Relaxed crystal structures

Li2CeSe2S (Cmmm), relaxed in r2SCAN:
{"group": "Cmmm", "cell": {"a": 5.509, "b": 12.444, "c": 4.188}, "sites": [["Li", "4i", 0, 0.1311, 0], ["Ce", "2c", 0.5, 0, 0.5], ["Se", "4i", 0, 0.348, 0], ["S", "2d", 0, 0, 0.5]]}

Ga2SeS (P63mc), relaxed in r2SCAN:
{"group": "P6_3mc", "cell": {"a": 3.685, "c": 16.401}, "sites": [["Ga", "2b", "1/3", "2/3", 0.1755], ["Ga", "2b", "1/3", "2/3", 0.3243], ["S", "2b", "1/3", "2/3", 0.6128], ["Se", "2b", "1/3", "2/3", 0.8968]]}

NaInSeS (R3m), relaxed in r2SCAN:
{"group": "R3m", "cell": {"a": 3.91, "c": 20.401}, "sites": [["Na", "3a", 0, 0, 0], ["In", "3a", 0, 0, 0.5072], ["S", "3a", 0, 0, 0.2448], ["Se", "3a", 0, 0, 0.7642]]}

Cu3NbSe3S (R3m), relaxed in r2SCAN:
{"group": "R3m", "cell": {"a": 7.882, "c": 9.883}, "sites": [["Nb", "3a", 0, 0, 0], ["Cu", "9b", 0.8365, 0.1635, 0.1704], ["S", "3a", 0, 0, 0.2343], ["Se", "9b", 0.8307, 0.1693, 0.9201]]}

BaSeS2 (P-421m), relaxed in r2SCAN:
{"group": "P-42_1m", "cell": {"a": 7.102, "c": 4.134}, "sites": [["Ba", "2a", 0, 0, 0], ["Se", "2c", 0, 0.5, 0.1817], ["S", "4e", 0.1848, 0.6848, 0.4813]]}

Ga4Se3S (P3m1), relaxed in r2SCAN:
{"group": "P3m1", "cell": {"a": 3.729, "c": 16.544}, "sites": [["S", "1c", "2/3", "1/3", 0.1119], ["Ga", "1b", "1/3", "2/3", 0.1727], ["Ga", "1b", "1/3", "2/3", 0.3203], ["Se", "1c", "2/3", "1/3", 0.3911], ["Se", "1b", "1/3", "2/3", 0.6094], ["Ga", "1c", "2/3", "1/3", 0.6803], ["Ga", "1c", "2/3", "1/3", 0.8276], ["Se", "1b", "1/3", "2/3", 0.8984]]}

Ga2Se2S (Cc), relaxed in r2SCAN:
{"group": "Cc", "cell": {"a": 6.608, "b": 11.638, "c": 6.66, "beta": 108.56}, "sites": [["Ga", "4a", 0, 0.4138, 0], ["Ga", "4a", -0.0431, 0.7541, -0.0053], ["Se", "4a", 0.3304, 0.0773, 0.1148], ["Se", "4a", 0.3477, 0.7407, 0.1076], ["S", "4a", 0.3526, 0.4102, 0.1261]]}

Ga3Se2S (P3m1), relaxed in r2SCAN:
{"group": "P3m1", "cell": {"a": 3.713, "c": 24.705}, "sites": [["S", "1c", "2/3", "1/3", 0.0404], ["Ga", "1b", "1/3", "2/3", 0.0815], ["Ga", "1b", "1/3", "2/3", 0.1803], ["Se", "1c", "2/3", "1/3", 0.228], ["S", "1b", "1/3", "2/3", 0.37], ["Ga", "1a", 0, 0, 0.4111], ["Ga", "1a", 0, 0, 0.51], ["Se", "1b", "1/3", "2/3", 0.5576], ["Se", "1a", 0, 0, 0.7038], ["Ga", "1c", "2/3", "1/3", 0.7517], ["Ga", "1c", "2/3", "1/3", 0.8503], ["Se", "1a", 0, 0, 0.898]]}

Ga4Se5S (P1), relaxed in r2SCAN:
{"group": "P1", "cell": {"a": 6.724, "b": 6.75, "c": 6.618, "alpha": 98.99, "beta": 99.02, "gamma": 120.36}, "sites": [["Ga", "1a", 0.5832, 0.4168, 0], ["Ga", "1a", 0.4181, 0.5838, 0.4913], ["Ga", "1a", 0.2225, 0.7147, -0.0029], ["Ga", "1a", 0.7231, 0.2149, 0.4963], ["S", "1a", 0.282, 0.4368, 0.1195], ["Se", "1a", 0.4141, 0.257, 0.6118], ["Se", "1a", 0.6149, 0.0992, 0.1076], ["Se", "1a", 0.101, 0.6105, 0.6079], ["Se", "1a", 0.9544, 0.7796, 0.1367], ["Se", "1a", 0.7858, 0.9474, 0.6369]]}
